Relaxed point defects in BaSrAu4O8 (I-4)

Each is one defect in a periodic cell, named by the atoms that it adds and removes. Nearby atoms may have rearranged, and its site needn't be the most stable one. Unless it was free, the lattice is the bulk crystal's, which may come from another functional.

O in place of one Au atom (Au19Ba5O41Sr5, charge -3), loosely relaxed in r2SCAN:
70
Lattice="0 0 -10.2397 9.5097 3.1699 -5.1199 3.1699 -9.5097 -5.1199" pbc="T T T"
Au 11.13 -6.461 -19.186
O 10.56 -4.714 -18.37
Au 9.573 -4.778 -16.636
Au 9.495 -1.571 -16.592
O 11.32 -4.092 -15.9
O 7.797 -2.28 -15.828
Ba 6.146 -6.179 -15.444
O 3.996 -7.761 -14.868
O 8.612 -4.943 -14.861
O 10.403 -1.472 -14.827
O 8.69 1.354 -14.85
Au 7.93 -3.217 -14.051
Au 10.997 -3.238 -14.069
Au 4.816 -3.064 -14.058
O 7.301 -7.71 -13.286
O 11.619 -4.99 -13.283
O 5.305 -4.86 -13.26
O 7.363 -1.452 -13.229
Sr 3.128 -6.289 -12.812
Sr 9.466 -6.306 -12.795
Sr 9.712 -0.212 -12.703
O 10.453 -2.513 -12.359
O 4.599 -8.464 -12.338
O 8.019 -4.216 -12.312
O 4.587 -2.124 -12.25
O 8.076 2.038 -12.335
O 1.738 -4.104 -12.205
Au 6.361 -7.936 -11.524
Au 6.273 -4.783 -11.516
Au 6.364 -1.546 -11.484
Au 6.291 1.571 -11.515
O 4.568 -5.531 -10.778
O 8.081 -7.247 -10.736
O 10.897 -5.53 -10.718
O 1.777 -0.88 -10.72
O 8.089 -0.854 -10.702
O 4.545 0.97 -10.727
Ba 9.547 -3.164 -10.167
Ba 3.197 -3.196 -10.13
O 5.479 -8.222 -9.745
O 7.188 -4.618 -9.727
O 5.464 -1.676 -9.694
O 7.189 1.774 -9.726
Au 4.771 -6.445 -8.994
Au 7.905 -6.317 -8.955
Au 4.738 0.044 -8.951
Au 1.561 0.052 -8.949
Au 7.913 0.074 -8.931
O 4.513 -4.604 -8.226
O 2.14 -1.681 -8.114
O 8.48 -1.656 -8.091
O 3.221 -4.267 -7.723
Sr 6.363 -3.091 -7.586
O 4.838 -7.418 -7.222
O 7.801 -5.317 -7.22
O 4.887 -0.936 -7.202
O 7.797 1.076 -7.197
Au 3.076 -7.949 -6.407
Au 3.166 -1.629 -6.375
Au 9.575 1.619 -6.401
O 5.278 -3.768 -5.577
O 1.479 -2.379 -5.581
Ba 0.022 -0.064 -5.144
Ba 6.374 -0.018 -5.088
O 4.077 -1.37 -4.594
O 2.185 -5.02 -4.398
Au 1.638 -3.254 -3.764
O 1.047 -1.401 -3.024
O 5.318 1.434 -3.026
Sr 3.157 -0.022 -2.538

O in place of one Au atom (Au19Ba5O41Sr5, charge -2, atomic moments summing to 0.9 μB), loosely relaxed in r2SCAN:
70
Lattice="0 0 -10.2397 9.5097 3.1699 -5.1199 3.1699 -9.5097 -5.1199" pbc="T T T"
Au 11.109 -6.447 -19.189
O 10.525 -4.701 -18.376
Au 9.538 -4.784 -16.64
Au 9.511 -1.573 -16.601
O 11.279 -4.113 -15.901
O 7.813 -2.27 -15.828
Ba 6.13 -6.189 -15.426
O 3.984 -7.777 -14.86
O 8.594 -4.939 -14.861
O 8.678 1.369 -14.852
O 10.424 -1.463 -14.834
Au 7.934 -3.211 -14.054
Au 11.021 -3.233 -14.09
Au 4.811 -3.062 -14.052
O 7.298 -7.72 -13.298
O 11.626 -4.977 -13.284
O 5.31 -4.847 -13.224
O 7.379 -1.45 -13.223
Sr 3.135 -6.29 -12.806
Sr 9.464 -6.324 -12.808
Sr 9.645 -0.126 -12.738
O 10.751 -2.392 -12.36
O 4.602 -8.47 -12.347
O 8.03 -4.199 -12.307
O 8.063 2.05 -12.341
O 1.752 -4.118 -12.229
O 4.594 -2.106 -12.25
Au 6.355 -7.91 -11.541
Au 6.285 -4.756 -11.483
Au 6.371 -1.548 -11.481
Au 6.283 1.564 -11.521
O 8.073 -7.229 -10.747
O 4.574 -5.454 -10.683
O 10.883 -5.515 -10.723
O 1.767 -0.882 -10.732
O 8.101 -0.862 -10.711
O 4.543 0.956 -10.734
Ba 9.523 3.093 -10.267
Ba 3.189 -3.138 -10.215
Ba 9.573 -3.143 -10.191
O 5.455 -8.172 -9.772
O 7.193 -4.59 -9.696
O 5.467 -1.69 -9.692
O 7.186 1.758 -9.734
Au 7.895 -6.313 -8.957
Au 1.558 0.041 -8.958
Au 4.734 0.033 -8.956
Au 4.777 -6.467 -8.95
Au 7.916 0.061 -8.939
O 2.148 -1.697 -8.131
O 8.499 -1.668 -8.101
O 4.436 -4.806 -7.87
O 3.148 -4.32 -7.811
Sr 6.383 -3.086 -7.58
O 4.845 -7.487 -7.226
O 7.775 -5.336 -7.213
O 4.887 -0.939 -7.206
O 7.796 1.06 -7.206
Au 3.077 -7.977 -6.402
Au 3.161 -1.621 -6.385
Au 9.567 1.608 -6.408
O 5.254 -3.774 -5.567
O 1.48 -2.381 -5.6
Ba 6.365 -0.012 -5.096
O 4.072 -1.376 -4.606
O 2.217 -5.016 -4.441
Au 1.639 -3.264 -3.787
O 1.039 -1.414 -3.03
O 5.311 1.439 -3.034
Sr 3.166 -0.032 -2.553

Ba in place of one O atom (Au20Ba6O39Sr5, charge +2), loosely relaxed in r2SCAN:
70
Lattice="0 0 -10.2397 9.5097 3.1699 -5.1199 3.1699 -9.5097 -5.1199" pbc="T T T"
Au 11.111 -6.419 -19.154
O 10.514 -4.667 -18.348
Au 9.514 -4.744 -16.618
Au 9.573 -1.508 -16.559
O 11.21 -4.046 -15.81
O 7.926 -2.026 -15.638
Ba 12.667 -6.331 -15.324
Ba 6.265 -6.574 -15.134
O 8.466 -4.858 -14.898
O 3.957 -7.792 -14.764
O 10.426 -1.402 -14.766
O 8.673 1.399 -14.821
Au 4.51 -3.364 -14.128
Au 8.033 -3.13 -13.968
Au 11.12 -3.127 -14.022
O 5.192 -5.033 -13.225
O 11.672 -4.879 -13.219
O 7.492 -1.378 -13.2
O 7.432 -7.837 -13.123
Sr 9.527 -6.331 -12.779
Sr 3.105 -6.405 -12.681
Sr 9.562 0.015 -12.733
O 4.602 -2.097 -12.524
O 4.62 -8.521 -12.275
O 8.043 -4.25 -12.337
O 1.769 -4.145 -12.297
O 11.075 -2.12 -12.313
O 8.049 2.112 -12.291
Au 6.268 -1.453 -11.676
Au 6.29 -4.847 -11.544
Au 6.291 1.593 -11.482
Au 6.362 -7.956 -11.438
O 8.088 -7.252 -10.713
O 10.936 -5.544 -10.716
O 1.759 -0.858 -10.707
O 4.547 0.984 -10.707
O 4.621 -5.436 -10.61
O 7.938 -1.042 -10.586
Ba 9.705 -3.234 -10.327
Ba 3.092 -3.242 -10.194
O 5.021 -1.557 -10.128
O 7.372 -4.715 -9.862
O 5.418 -8.067 -9.669
O 7.178 1.775 -9.697
Sr 6.634 -2.708 -9.022
Au 4.701 -0.001 -8.982
Au 7.944 -6.375 -8.944
Au 1.547 0.012 -8.912
Au 7.899 0.088 -8.9
Au 4.825 -6.338 -8.818
O 2.123 -1.752 -8.171
O 8.557 -1.638 -8.052
O 4.42 -4.581 -7.863
O 4.935 -1.234 -7.376
O 7.791 -5.381 -7.212
O 7.814 1.093 -7.187
O 4.9 -7.349 -7.096
Au 3.155 -1.69 -6.472
Au 9.566 1.625 -6.367
Au 3.128 -7.953 -6.345
Ba 6.228 -3.575 -6.275
Au 3.329 -4.737 -6.099
O 1.435 -2.272 -5.594
Ba 6.331 0.083 -5.095
O 4.154 -1.596 -4.771
O 2.218 -4.94 -4.473
Au 1.575 -3.171 -3.788
O 1.017 -1.41 -3.003
O 5.308 1.412 -2.977
Sr 3.135 0.005 -2.534

Ba in place of one O atom (Au20Ba6O39Sr5, charge -2), loosely relaxed in r2SCAN:
70
Lattice="0 0 -10.2397 9.5097 3.1699 -5.1199 3.1699 -9.5097 -5.1199" pbc="T T T"
Au 11.12 -6.475 -19.213
O 10.656 -4.746 -18.334
Au 9.617 -4.845 -16.592
Au 9.437 -1.607 -16.618
O 7.72 -2.361 -15.883
O 11.6 -3.829 -15.751
O 8.323 -5.077 -15.009
O 8.712 1.332 -14.882
O 3.911 -7.831 -14.842
O 10.387 -1.392 -14.837
Ba 5.862 -6.194 -14.594
Au 7.936 -3.301 -14.117
Au 4.581 -2.96 -14.133
Au 11.13 -3.077 -14.027
O 7.328 -7.816 -13.361
O 11.644 -4.88 -13.279
O 4.647 -4.645 -13.176
O 7.484 -1.534 -13.245
O 5.362 1.236 -13.22
Sr 9.526 -6.359 -12.928
Sr 9.557 -0.048 -12.8
Sr 2.97 -6.32 -12.691
O 4.588 -8.417 -12.396
O 8.198 -4.226 -12.382
O 4.59 -2.003 -12.371
O 8.135 2.005 -12.366
O 1.635 -4.125 -12.347
O 10.89 -2.153 -12.255
Au 6.405 -7.97 -11.593
Au 6.343 -4.741 -11.611
Au 6.406 -1.602 -11.55
Au 6.386 1.435 -11.539
O 8.286 -7.566 -11.044
O 4.609 -5.492 -10.764
O 10.886 -5.543 -10.753
O 1.769 -0.912 -10.76
O 4.577 0.954 -10.775
O 8.109 -0.908 -10.725
Ba 3.139 -9.419 -10.315
Ba 3.227 -3.252 -10.338
Ba 9.498 -3.194 -10.148
Au 8.058 -5.96 -9.932
O 5.525 -8.095 -9.754
O 5.438 -1.731 -9.796
O 7.286 1.755 -9.753
Au 4.696 -6.397 -9.007
Au 1.536 0 -8.978
Au 4.738 -0.013 -9.042
Au 7.931 0.048 -8.95
O 7.578 -4.385 -8.797
O 2.168 -1.751 -8.204
O 4.183 -4.612 -8.142
O 8.461 -1.686 -8.115
Sr 6.234 -2.899 -7.657
O 4.843 -0.914 -7.262
O 4.829 -7.342 -7.169
Ba 7.203 -6.255 -7.209
O 7.808 1.037 -7.222
Au 3.109 -1.525 -6.454
Au 3.072 -7.976 -6.399
Au 3.151 -4.711 -6.409
Au 9.564 1.587 -6.428
O 1.41 -2.243 -5.653
O 4.854 -3.95 -5.644
Ba 6.426 -0.035 -5.034
O 4.039 -1.211 -4.715
O 2.218 -4.879 -4.638
Au 1.548 -3.158 -3.87
O 0.988 -1.393 -3.076
Sr 3.137 -0.033 -2.604

Ba in place of one O atom (Au20Ba6O39Sr5, charge +1, atomic moments summing to 0.9 μB), loosely relaxed in r2SCAN:
70
Lattice="0 0 -10.2397 9.5097 3.1699 -5.1199 3.1699 -9.5097 -5.1199" pbc="T T T"
Au 11.101 -6.424 -19.161
O 10.482 -4.661 -18.396
Au 9.479 -4.714 -16.665
Au 9.616 -1.491 -16.566
O 11.208 -4.102 -15.854
O 7.924 -2.056 -15.725
Ba 6.266 -6.499 -15.236
O 8.485 -4.854 -14.923
O 3.977 -7.802 -14.806
O 10.443 -1.403 -14.78
O 8.686 1.393 -14.806
Au 11.072 -3.16 -14.066
Au 4.528 -3.366 -13.988
Au 7.986 -3.131 -14.023
O 7.362 -7.786 -13.16
O 5.202 -5.11 -13.225
O 11.63 -4.91 -13.241
O 7.425 -1.386 -13.21
Sr 9.497 -6.34 -12.789
Sr 3.097 -6.405 -12.707
Sr 9.554 -0.022 -12.728
O 8.021 -4.245 -12.391
O 10.923 -2.161 -12.384
O 4.599 -8.515 -12.283
O 1.835 -4.123 -12.253
O 4.575 -1.979 -12.348
O 8.018 2.112 -12.291
Au 6.294 -4.886 -11.582
Au 6.297 -1.446 -11.584
Au 6.261 1.605 -11.462
Au 6.343 -7.956 -11.449
O 8.076 -7.292 -10.693
O 10.934 -5.578 -10.736
O 1.772 -0.882 -10.692
O 4.532 0.966 -10.677
O 4.624 -5.479 -10.643
O 8.035 -1.022 -10.595
Ba 9.762 -3.24 -10.398
Ba 9.489 3.159 -10.209
Ba 3.172 -3.219 -10.136
O 7.441 -4.735 -9.963
O 5.206 -1.594 -9.921
O 5.419 -8.12 -9.682
O 7.162 1.776 -9.686
Sr 6.892 -2.791 -8.952
Au 4.82 -6.38 -8.857
Au 7.918 -6.347 -8.947
Au 1.547 0.013 -8.913
Au 4.712 0.024 -8.932
Au 7.949 0.107 -8.91
O 2.103 -1.737 -8.123
O 8.714 -1.581 -8.104
O 4.412 -4.637 -7.917
O 7.714 -5.197 -7.29
O 4.909 -1.123 -7.28
O 7.819 1.094 -7.184
O 4.887 -7.388 -7.135
Au 3.119 -7.977 -6.375
Au 3.129 -1.654 -6.408
Au 9.574 1.616 -6.358
Ba 5.949 -3.376 -6.254
Au 3.311 -4.821 -6.155
O 1.425 -2.307 -5.57
Ba 6.346 0.099 -5.027
O 4.175 -1.587 -4.717
O 2.235 -4.968 -4.459
Au 1.617 -3.193 -3.767
O 1.022 -1.425 -2.996
O 5.251 1.451 -2.937
Sr 3.126 -0.012 -2.535

Ba in place of one O atom (Au20Ba6O39Sr5, charge -1, atomic moments summing to 0.9 μB), loosely relaxed in r2SCAN:
70
Lattice="0 0 -10.2397 9.5097 3.1699 -5.1199 3.1699 -9.5097 -5.1199" pbc="T T T"
Au 11.11 -6.457 -19.227
O 10.636 -4.722 -18.359
Au 9.613 -4.813 -16.606
Au 9.46 -1.599 -16.611
O 7.74 -2.339 -15.877
O 11.599 -3.836 -15.75
Ba 12.64 -6.271 -15.437
O 8.305 -5.068 -15.03
O 3.897 -7.843 -14.852
O 8.698 1.348 -14.888
O 10.396 -1.388 -14.828
Ba 5.847 -6.236 -14.602
Au 7.911 -3.303 -14.124
Au 4.629 -2.961 -14.108
Au 11.134 -3.075 -14.026
O 7.312 -7.829 -13.361
O 11.639 -4.882 -13.286
O 7.477 -1.537 -13.244
O 5.342 1.344 -13.247
O 4.792 -4.616 -13.084
Sr 9.531 -6.37 -12.953
Sr 9.55 -0.043 -12.799
Sr 2.969 -6.32 -12.688
O 4.578 -8.423 -12.398
O 8.098 -4.274 -12.399
O 4.607 -1.988 -12.361
O 8.117 2.027 -12.382
O 1.664 -4.124 -12.333
O 10.919 -2.142 -12.251
Au 6.392 -7.994 -11.602
Au 6.301 -4.832 -11.563
Au 6.373 1.46 -11.556
Au 6.415 -1.59 -11.545
O 8.264 -7.557 -11.06
O 10.872 -5.538 -10.771
O 1.76 -0.91 -10.759
O 4.572 0.963 -10.783
O 4.57 -5.518 -10.737
O 8.119 -0.909 -10.727
Ba 3.217 -3.226 -10.304
Ba 9.519 -3.175 -10.165
Au 8.026 -5.953 -9.957
O 5.518 -8.11 -9.761
O 5.452 -1.723 -9.793
O 7.274 1.737 -9.766
Au 4.697 -6.425 -8.995
Au 1.528 -0.004 -8.98
Au 4.734 -0.015 -9.048
Au 7.938 0.042 -8.955
O 7.543 -4.369 -8.866
O 2.159 -1.748 -8.198
O 4.211 -4.643 -8.13
O 8.491 -1.684 -8.114
Sr 6.254 -2.869 -7.646
O 4.835 -0.912 -7.266
O 4.825 -7.362 -7.181
Ba 7.18 -6.19 -7.193
O 7.804 1.032 -7.229
Au 3.109 -1.543 -6.454
Au 3.061 -7.984 -6.41
Au 3.184 -4.722 -6.394
Au 9.558 1.587 -6.433
O 4.891 -3.973 -5.616
O 1.42 -2.265 -5.648
Ba 6.422 -0.022 -5.027
O 4.038 -1.248 -4.712
O 2.282 -4.885 -4.608
Au 1.573 -3.165 -3.859
O 0.992 -1.405 -3.075
Sr 3.137 -0.031 -2.606

Ba in place of one Au atom (Au19Ba6O40Sr5, charge -1), loosely relaxed in r2SCAN:
70
Lattice="0 0 -10.2397 9.5097 3.1699 -5.1199 3.1699 -9.5097 -5.1199" pbc="T T T"
Au 11.127 -6.44 -19.209
O 10.56 -4.697 -18.398
Au 9.586 -4.771 -16.659
Au 9.481 -1.555 -16.599
O 11.307 -4.084 -15.877
O 7.791 -2.289 -15.861
Ba 6.39 -6.267 -15.358
O 4.052 -7.763 -14.905
O 8.679 -4.919 -14.867
O 8.679 1.375 -14.882
O 10.389 -1.43 -14.83
Au 7.936 -3.211 -14.087
Au 10.971 -3.192 -14.083
Au 4.831 -3.037 -14.071
O 7.315 -7.75 -13.267
O 11.604 -4.948 -13.29
O 5.313 -4.843 -13.309
O 7.308 -1.459 -13.28
Sr 9.487 -6.334 -12.795
Sr 9.449 -0.077 -12.81
Sr 3.119 -6.354 -12.743
O 8.041 -4.22 -12.361
O 10.464 -2.328 -12.388
O 4.593 -8.504 -12.339
O 4.575 -2.103 -12.289
O 8.062 2.089 -12.346
O 1.711 -4.028 -12.159
Au 6.301 -4.799 -11.572
Au 6.344 -7.944 -11.52
Au 6.351 -1.545 -11.513
Au 6.295 1.569 -11.532
O 4.601 -5.555 -10.858
O 8.068 -7.264 -10.752
O 10.926 -5.534 -10.75
O 1.782 -0.853 -10.744
O 8.068 -0.85 -10.732
O 4.567 0.923 -10.748
Ba 9.516 3.103 -10.261
Ba 3.236 -3.156 -10.213
Ba 9.408 -3.207 -10.191
O 7.222 -4.659 -9.79
O 5.424 -8.17 -9.742
O 5.481 -1.678 -9.72
O 7.18 1.776 -9.741
Au 4.8 -6.359 -9.057
Au 7.924 -6.34 -8.98
Au 1.572 0.038 -8.964
Au 4.746 0.02 -8.963
Au 7.909 0.077 -8.956
O 4.535 -4.502 -8.436
O 2.124 -1.716 -8.111
O 8.493 -1.644 -8.111
Sr 6.415 -3.134 -7.688
O 4.826 -7.214 -7.208
O 7.832 -5.333 -7.245
O 4.864 -0.948 -7.218
O 7.82 1.081 -7.227
Au 3.11 -7.999 -6.437
Ba 3.21 -4.848 -6.365
Au 3.141 -1.574 -6.377
Au 9.586 1.627 -6.421
O 5.343 -3.771 -5.586
O 1.503 -2.498 -5.622
Ba 6.366 -0.015 -5.154
O 4.062 -1.346 -4.604
O 2.002 -5.094 -4.223
Au 1.596 -3.234 -3.717
O 1.074 -1.379 -3.042
O 5.336 1.421 -3.044
Sr 3.165 0.036 -2.557

Sr in place of one O atom (Au20Ba5O39Sr6, charge +2), loosely relaxed in r2SCAN:
70
Lattice="0 0 -10.2397 9.5097 3.1699 -5.1199 3.1699 -9.5097 -5.1199" pbc="T T T"
Au 11.201 -6.452 -19.257
O 10.642 -4.68 -18.504
Au 9.4 -4.86 -16.968
Au 9.479 -1.631 -16.711
O 11.093 -4.104 -15.877
O 8.17 -5.039 -15.323
O 10.316 -1.477 -14.903
O 8.721 1.344 -14.897
O 3.985 -7.82 -14.836
Ba 6.183 -6.598 -14.334
Au 7.841 -3.322 -14.264
Au 11.049 -3.161 -14.125
Au 4.696 -3.062 -14.019
O 11.743 -4.876 -13.311
O 7.493 -1.562 -13.332
O 5.409 1.486 -13.215
O 5.103 -4.741 -13.019
O 7.722 -7.9 -12.941
Sr 9.689 -6.357 -12.793
Sr 9.555 -0.025 -12.84
Sr 2.996 -6.326 -12.704
O 7.979 -4.349 -12.507
O 4.756 -8.392 -12.374
O 11.014 -2.115 -12.407
O 4.626 -1.998 -12.366
O 8.117 2.086 -12.376
O 1.721 -4.158 -12.33
Au 6.423 -1.515 -11.632
Au 6.361 1.618 -11.487
Au 6.483 -7.959 -11.371
Au 6.295 -4.724 -11.414
O 10.996 -5.544 -10.801
O 8.142 -0.864 -10.816
O 4.576 -5.459 -10.675
O 1.783 -0.877 -10.741
O 8.149 -7.2 -10.617
O 4.603 1.111 -10.642
Ba 9.568 -3.209 -10.416
Ba 3.15 -3.182 -10.257
O 5.382 -1.62 -9.93
O 5.428 -8.1 -9.696
O 7.272 1.794 -9.718
O 7.292 -4.532 -9.606
Au 4.732 -6.393 -8.954
Au 4.819 0.018 -8.958
Au 8.007 0.069 -9.033
Au 1.598 -0.001 -8.949
Au 8.203 -6.197 -8.841
O 8.667 -1.689 -8.303
O 2.201 -1.741 -8.165
O 4.328 -4.6 -8.073
Sr 6.471 -2.658 -8.069
O 4.915 -1.037 -7.252
O 7.879 0.976 -7.253
O 4.94 -7.295 -7.148
Sr 6.361 -5.358 -6.794
Au 3.171 -7.947 -6.413
Au 3.206 -4.746 -6.378
Au 3.169 -1.609 -6.423
Au 9.614 1.572 -6.436
O 7.715 -2.369 -5.797
O 1.465 -2.299 -5.641
O 4.886 -4.153 -5.45
Ba 0.028 0.007 -5.201
Ba 6.401 -0.012 -5.112
O 4.083 -1.384 -4.658
O 2.255 -4.937 -4.63
Au 1.625 -3.191 -3.855
O 1.084 -1.426 -3.053
Sr 3.19 0.06 -2.522

Sr in place of one O atom (Au20Ba5O39Sr6, charge -2), relaxed in r2SCAN:
70
Lattice="0 0 -10.2397 9.5097 3.1699 -5.1199 3.1699 -9.5097 -5.1199" pbc="T T T"
Au 11.118 -6.389 -19.24
O 10.545 -4.622 -18.464
Au 9.592 -4.763 -16.686
Au 9.466 -1.596 -16.717
O 11.315 -4.053 -15.933
Ba 6.416 -6.499 -15.393
Ba 12.657 -6.334 -15.396
O 4.04 -7.775 -14.89
O 8.706 -4.999 -14.908
O 10.303 -1.418 -14.909
O 8.664 1.393 -14.875
Au 8.016 -3.22 -14.099
Au 11.038 -3.125 -14.144
O 5.353 -5.232 -13.417
O 7.214 -1.415 -13.356
O 11.66 -4.864 -13.315
O 7.41 -7.84 -13.232
Au 4.583 -3.46 -12.855
Sr 3.168 -6.376 -12.813
Sr 9.546 -6.354 -12.847
Sr 9.463 -0.059 -12.823
O 10.766 -2.151 -12.468
O 4.581 -8.506 -12.354
O 8.175 -4.303 -12.387
O 8.036 2.142 -12.366
O 1.755 -4.173 -12.287
O 4.408 -1.684 -12.053
Au 6.442 -4.953 -11.573
Au 6.348 -7.926 -11.519
Au 6.346 -1.45 -11.515
Au 6.297 1.568 -11.506
O 10.942 -5.521 -10.807
O 1.749 -0.907 -10.755
O 8.157 -0.901 -10.802
O 8.096 -7.22 -10.739
O 4.638 -5.418 -10.675
O 4.626 0.845 -10.649
Ba 9.657 -3.162 -10.395
Ba 3.144 -3.194 -10.015
O 5.359 -8.047 -9.76
O 7.419 -4.624 -9.829
O 5.541 -1.763 -9.691
O 7.24 1.758 -9.746
Au 1.535 0.017 -8.98
Au 7.984 0.041 -9.023
Au 4.827 -6.314 -8.897
Au 7.954 -6.326 -8.943
Au 4.819 -0.091 -8.883
O 8.63 -1.717 -8.288
Sr 6.665 -3.178 -8.101
O 2.035 -1.741 -8.135
O 4.543 -4.534 -7.934
O 7.811 1.002 -7.256
O 4.914 -7.36 -7.183
O 7.797 -5.311 -7.204
O 4.895 -1.162 -7.152
Au 3.136 -7.931 -6.437
Au 3.035 -1.553 -6.391
Au 9.557 1.582 -6.427
Au 3.393 -4.776 -6.273
O 7.685 -2.3 -5.752
O 1.357 -2.3 -5.604
Sr 5.393 -3.004 -5.218
Ba 6.354 0.169 -5.124
O 3.952 -1.279 -4.655
O 2.35 -4.939 -4.555
Au 1.649 -3.207 -3.818
O 0.996 -1.445 -3.057
O 5.256 1.42 -2.979
Sr 3.063 0.043 -2.68

Sr in place of one O atom (Au20Ba5O39Sr6, charge +1, atomic moments summing to 1 μB), relaxed in r2SCAN:
70
Lattice="0 0 -10.2397 9.5097 3.1699 -5.1199 3.1699 -9.5097 -5.1199" pbc="T T T"
Au 11.184 -6.445 -19.255
O 10.641 -4.674 -18.492
Au 9.393 -4.836 -16.921
Au 9.493 -1.623 -16.688
O 11.222 -4.034 -15.842
O 8.15 -5.024 -15.269
O 10.343 -1.454 -14.881
O 8.722 1.347 -14.896
O 3.978 -7.83 -14.842
Ba 6.14 -6.58 -14.345
Au 7.84 -3.302 -14.236
Au 11.097 -3.131 -14.097
Au 4.707 -3.062 -14.035
O 11.738 -4.873 -13.302
O 7.495 -1.53 -13.321
O 5.394 1.429 -13.226
O 7.692 -7.906 -13.02
O 5.086 -4.736 -13.025
Sr 9.652 -6.353 -12.791
Sr 9.552 -0.024 -12.827
Sr 2.989 -6.336 -12.688
O 7.981 -4.317 -12.477
O 4.723 -8.407 -12.385
O 11.006 -2.106 -12.355
O 4.629 -2.003 -12.374
O 8.102 2.078 -12.379
O 1.729 -4.144 -12.326
Au 6.426 -1.519 -11.627
Au 6.342 1.602 -11.5
Au 6.494 -7.975 -11.424
Au 6.281 -4.709 -11.41
O 10.988 -5.54 -10.802
O 8.141 -0.872 -10.8
O 8.186 -7.251 -10.72
O 4.572 -5.468 -10.677
O 1.788 -0.889 -10.75
O 4.58 1.087 -10.667
Ba 9.564 -3.225 -10.369
Ba 3.17 -9.479 -10.328
Ba 3.162 -3.189 -10.255
O 5.397 -1.655 -9.921
O 5.449 -8.112 -9.726
O 7.255 1.796 -9.723
O 7.248 -4.504 -9.608
Au 4.745 -6.411 -8.964
Au 1.585 -0.009 -8.957
Au 4.806 -0.006 -8.987
Au 7.997 0.077 -9.024
Au 8.185 -6.215 -8.873
O 8.663 -1.675 -8.276
O 2.193 -1.749 -8.169
O 4.343 -4.62 -8.065
Sr 6.477 -2.673 -8.028
O 4.908 -1.039 -7.266
O 7.87 0.995 -7.253
O 4.944 -7.319 -7.156
Sr 6.414 -5.404 -6.816
Au 3.169 -7.957 -6.415
Au 3.221 -4.745 -6.367
Au 3.164 -1.61 -6.43
Au 9.611 1.575 -6.437
O 7.727 -2.348 -5.769
O 1.461 -2.29 -5.639
O 4.922 -4.145 -5.476
Ba 6.4 0.002 -5.11
O 4.088 -1.383 -4.672
O 2.272 -4.927 -4.616
Au 1.627 -3.183 -3.853
O 1.072 -1.419 -3.061
Sr 3.2 0.058 -2.55

Sr in place of one O atom (Au20Ba5O39Sr6, charge -1, atomic moments summing to 0.9 μB), loosely relaxed in r2SCAN:
70
Lattice="0 0 -10.2397 9.5097 3.1699 -5.1199 3.1699 -9.5097 -5.1199" pbc="T T T"
Au 11.114 -6.385 -19.239
O 10.533 -4.621 -18.478
Au 9.589 -4.778 -16.7
Au 9.469 -1.593 -16.726
O 11.302 -4.073 -15.944
Ba 6.416 -6.478 -15.393
Ba 12.653 -6.346 -15.394
O 4.047 -7.775 -14.89
O 8.723 -5.029 -14.928
O 10.295 -1.429 -14.92
O 8.67 1.408 -14.874
Au 11.026 -3.137 -14.154
Au 8.019 -3.217 -14.086
O 5.4 -5.235 -13.344
O 11.673 -4.861 -13.313
O 7.155 -1.384 -13.338
O 7.377 -7.847 -13.221
Sr 9.553 -6.357 -12.863
Sr 3.164 -6.375 -12.813
Au 4.581 -3.466 -12.833
Sr 9.457 -0.066 -12.83
O 10.78 -2.157 -12.483
O 4.601 -8.509 -12.351
O 8.163 -4.347 -12.355
O 8.029 2.142 -12.37
O 1.755 -4.168 -12.282
O 4.408 -1.684 -12.031
Au 6.341 -7.938 -11.514
Au 6.449 -4.966 -11.549
Au 6.331 -1.441 -11.498
Au 6.294 1.573 -11.509
O 10.955 -5.524 -10.803
O 8.149 -0.907 -10.806
O 8.072 -7.245 -10.739
O 4.645 -5.431 -10.682
O 1.743 -0.899 -10.749
O 4.623 0.87 -10.647
Ba 9.665 -3.156 -10.405
Ba 3.133 -3.204 -10.003
O 5.36 -8.058 -9.768
O 7.408 -4.631 -9.825
O 7.237 1.741 -9.757
O 5.542 -1.741 -9.68
Au 7.936 -6.336 -8.957
Au 1.545 0.021 -8.981
Au 7.983 0.033 -9.034
Au 4.822 -6.323 -8.913
Au 4.809 -0.079 -8.887
O 8.653 -1.705 -8.301
Sr 6.668 -3.158 -8.071
O 2.031 -1.73 -8.138
O 4.543 -4.552 -7.964
O 7.826 0.992 -7.271
O 4.908 -7.352 -7.197
O 7.8 -5.326 -7.232
O 4.886 -1.15 -7.167
Au 3.142 -7.93 -6.438
Au 3.035 -1.548 -6.394
Au 9.558 1.585 -6.427
Au 3.417 -4.772 -6.279
O 7.685 -2.266 -5.786
O 1.367 -2.306 -5.602
Sr 5.408 -2.967 -5.173
Ba 6.376 0.167 -5.126
O 3.946 -1.258 -4.661
O 2.374 -4.925 -4.556
Au 1.653 -3.207 -3.816
O 0.99 -1.45 -3.056
O 5.254 1.438 -2.978
Sr 3.064 0.045 -2.662
